Relaxed surfaces of TiNi2O4 (Cmmm)

Miller indices refer to the conventional cell with roughly a = 5.9 Å, b = 8.1 Å, c = 3.0 Å. A slab's termination, or an adsorbate's site, needn't be the most stable one. Unless it was free, the lattice is the bulk crystal's, which may come from another functional.

A (010) slab (8 Ni, 16 O and 4 Ti atoms), relaxed in RPBE:
28
Lattice="2.9952 0 0 0 12.0367 0 0 0 23.1714" pbc="T T F"
O 1.498 4.751 7.418
O 1.498 7.285 7.418
Ti 0 6.018 7.6
O 0 0 9.223
Ni 1.498 4.426 9.473
O 0 6.018 9.47
Ni 1.498 7.611 9.472
Ni 1.498 1.322 9.556
O 0 2.903 9.603
O 0 9.134 9.602
Ni 1.498 10.715 9.556
O 1.498 1.611 11.586
Ti 0 2.948 11.586
O 1.498 4.236 11.586
O 1.498 7.801 11.585
Ti 0 9.088 11.586
O 1.498 10.425 11.586
Ni 1.498 1.322 13.615
O 0 2.903 13.569
O 0 9.134 13.569
Ni 1.498 10.715 13.615
Ni 1.498 4.426 13.699
O 0 6.018 13.701
Ni 1.498 7.611 13.699
O 0 0 13.949
Ti 0 6.018 15.571
O 1.498 4.751 15.753
O 1.498 7.285 15.753

A (010) slab with Cl added as an adsorbate (1 Cl, 16 Ni, 32 O and 8 Ti atoms, net moment 0.6 μB), relaxed in RPBE with the first 34 atoms held:
57
Lattice="5.9905 0 0 0 12.0367 0 0 0 23.1714" pbc="T T F"
O 1.498 4.751 6.168
O 4.493 4.751 6.168
O 1.498 7.285 6.168
O 4.493 7.285 6.168
Ti 0 6.018 6.35
Ti 2.995 6.018 6.35
O 0 0 7.973
O 2.995 0 7.973
Ni 1.498 4.426 8.223
Ni 4.493 4.426 8.223
O 0 6.018 8.22
O 2.995 6.018 8.22
Ni 1.498 7.611 8.222
Ni 4.493 7.611 8.222
Ni 1.498 1.322 8.306
Ni 4.493 1.322 8.306
Ni 1.498 10.715 8.306
Ni 4.493 10.715 8.306
O 0 2.903 8.353
O 2.995 2.903 8.353
O 0 9.134 8.352
O 2.995 9.134 8.352
O 1.498 1.611 10.336
O 4.493 1.611 10.336
Ti 0 2.948 10.336
Ti 2.995 2.948 10.336
O 1.498 4.236 10.336
O 4.493 4.236 10.336
O 1.498 7.801 10.335
O 4.493 7.801 10.335
Ti 0 9.088 10.336
Ti 2.995 9.088 10.336
O 1.498 10.425 10.336
O 4.493 10.425 10.336
O 0 2.847 12.298
O 2.996 2.832 12.284
O 0.001 9.186 12.304
O 2.995 9.203 12.292
Ni 1.5 1.308 12.354
Ni 4.491 1.308 12.353
Ni 1.449 4.506 12.426
Ni 4.542 4.506 12.427
O 2.996 6.01 12.378
Ni 1.447 7.503 12.429
Ni 4.544 7.504 12.431
Ni 1.5 10.675 12.375
Ni 4.491 10.676 12.375
O 0 6.005 12.514
O 0.001 -0.001 12.682
O 2.995 12.035 12.685
Ti 2.993 6.007 14.266
O 1.496 4.739 14.408
O 4.494 4.739 14.411
O 1.497 7.273 14.41
O 4.495 7.273 14.411
Ti 5.988 6.002 14.778
Cl 0.004 6.005 17.032

A (010) slab with Cl added as an adsorbate (1 Cl, 16 Ni, 32 O and 8 Ti atoms, net moment 1 μB), relaxed in RPBE with the first 34 atoms held:
57
Lattice="5.9905 0 0 0 12.0367 0 0 0 23.1714" pbc="T T F"
O 1.498 4.751 6.168
O 4.493 4.751 6.168
O 1.498 7.285 6.168
O 4.493 7.285 6.168
Ti 0 6.018 6.35
Ti 2.995 6.018 6.35
O 0 0 7.973
O 2.995 0 7.973
Ni 1.498 4.426 8.223
Ni 4.493 4.426 8.223
O 0 6.018 8.22
O 2.995 6.018 8.22
Ni 1.498 7.611 8.222
Ni 4.493 7.611 8.222
Ni 1.498 1.322 8.306
Ni 4.493 1.322 8.306
Ni 1.498 10.715 8.306
Ni 4.493 10.715 8.306
O 0 2.903 8.353
O 2.995 2.903 8.353
O 0 9.134 8.352
O 2.995 9.134 8.352
O 1.498 1.611 10.336
O 4.493 1.611 10.336
Ti 0 2.948 10.336
Ti 2.995 2.948 10.336
O 1.498 4.236 10.336
O 4.493 4.236 10.336
O 1.498 7.801 10.335
O 4.493 7.801 10.335
Ti 0 9.088 10.336
Ti 2.995 9.088 10.336
O 1.498 10.425 10.336
O 4.493 10.425 10.336
O 2.974 2.907 12.314
O 5.971 2.884 12.308
O 0.093 9.046 12.295
O 3.032 9.211 12.3
Ni 4.451 10.755 12.349
Ni 1.459 1.339 12.364
Ni 4.464 1.343 12.372
Ni 4.43 4.438 12.41
Ni 1.525 4.534 12.426
O 5.893 5.982 12.376
Ni 1.478 7.542 12.387
Ni 4.415 7.551 12.426
Ni 1.467 10.698 12.37
O 2.842 6.174 12.509
O 2.952 0.019 12.688
O 5.961 12.031 12.696
Ti 5.876 5.909 14.253
O 1.429 7.396 14.267
O 1.415 4.832 14.434
O 4.365 4.796 14.387
O 4.449 7.328 14.439
Ti 2.917 6.222 14.736
Cl 2.724 6.279 16.987

A (010) slab with Cl added as an adsorbate (1 Cl, 16 Ni, 32 O and 8 Ti atoms, net moment 0.7 μB), relaxed in RPBE with the first 34 atoms held:
57
Lattice="5.9905 0 0 0 12.0367 0 0 0 23.1714" pbc="T T F"
O 1.498 4.751 6.168
O 4.493 4.751 6.168
O 1.498 7.285 6.168
O 4.493 7.285 6.168
Ti 0 6.018 6.35
Ti 2.995 6.018 6.35
O 0 0 7.973
O 2.995 0 7.973
Ni 1.498 4.426 8.223
Ni 4.493 4.426 8.223
O 0 6.018 8.22
O 2.995 6.018 8.22
Ni 1.498 7.611 8.222
Ni 4.493 7.611 8.222
Ni 1.498 1.322 8.306
Ni 4.493 1.322 8.306
Ni 1.498 10.715 8.306
Ni 4.493 10.715 8.306
O 0 2.903 8.353
O 2.995 2.903 8.353
O 0 9.134 8.352
O 2.995 9.134 8.352
O 1.498 1.611 10.336
O 4.493 1.611 10.336
Ti 0 2.948 10.336
Ti 2.995 2.948 10.336
O 1.498 4.236 10.336
O 4.493 4.236 10.336
O 1.498 7.801 10.335
O 4.493 7.801 10.335
Ti 0 9.088 10.336
Ti 2.995 9.088 10.336
O 1.498 10.425 10.336
O 4.493 10.425 10.336
Ni 4.484 1.347 12.349
O 5.983 2.909 12.328
O 3.035 2.953 12.327
O 2.992 9.179 12.308
O 5.988 9.162 12.31
Ni 1.459 10.765 12.321
Ni 1.514 4.44 12.436
Ni 4.501 7.617 12.442
Ni 4.463 10.716 12.377
Ni 4.497 4.44 12.453
O 0.003 6.03 12.451
O 3.002 6.086 12.452
Ni 1.489 7.624 12.451
O 2.972 0.029 12.6
O 5.924 12.02 12.651
Ni 1.492 1.35 12.909
Ti 0.005 5.935 14.33
Ti 2.999 6.195 14.329
O 1.515 4.81 14.473
O 4.492 4.803 14.5
O 1.496 7.342 14.502
O 4.507 7.341 14.489
Cl 1.448 1.471 15.084

A (010) slab (16 Ni, 32 O and 8 Ti atoms), relaxed in RPBE with the first 34 atoms held:
56
Lattice="5.9905 0 0 0 12.0367 0 0 0 23.1714" pbc="T T F"
O 1.498 4.751 6.168
O 4.493 4.751 6.168
O 1.498 7.285 6.168
O 4.493 7.285 6.168
Ti 0 6.018 6.35
Ti 2.995 6.018 6.35
O 0 0 7.973
O 2.995 0 7.973
Ni 1.498 4.426 8.223
Ni 4.493 4.426 8.223
O 0 6.018 8.22
O 2.995 6.018 8.22
Ni 1.498 7.611 8.222
Ni 4.493 7.611 8.222
Ni 1.498 1.322 8.306
Ni 4.493 1.322 8.306
Ni 1.498 10.715 8.306
Ni 4.493 10.715 8.306
O 0 2.903 8.353
O 2.995 2.903 8.353
O 0 9.134 8.352
O 2.995 9.134 8.352
O 1.498 1.611 10.336
O 4.493 1.611 10.336
Ti 0 2.948 10.336
Ti 2.995 2.948 10.336
O 1.498 4.236 10.336
O 4.493 4.236 10.336
O 1.498 7.801 10.335
O 4.493 7.801 10.335
Ti 0 9.088 10.336
Ti 2.995 9.088 10.336
O 1.498 10.425 10.336
O 4.493 10.425 10.336
O 0 2.901 12.318
O 2.995 2.909 12.319
O 0 9.13 12.318
O 2.995 9.139 12.318
Ni 1.496 1.324 12.365
Ni 4.493 1.324 12.365
Ni 1.506 4.431 12.447
Ni 4.485 4.431 12.448
Ni 1.49 7.609 12.448
Ni 4.501 7.609 12.447
Ni 1.498 10.717 12.364
Ni 4.491 10.717 12.364
O 0.001 5.992 12.458
O 2.996 6.048 12.457
O 2.994 0.003 12.699
O 5.99 0 12.699
Ti 0.001 5.897 14.33
Ti 2.996 6.144 14.329
O 1.508 4.752 14.507
O 4.485 4.752 14.507
O 1.49 7.29 14.506
O 4.503 7.29 14.506
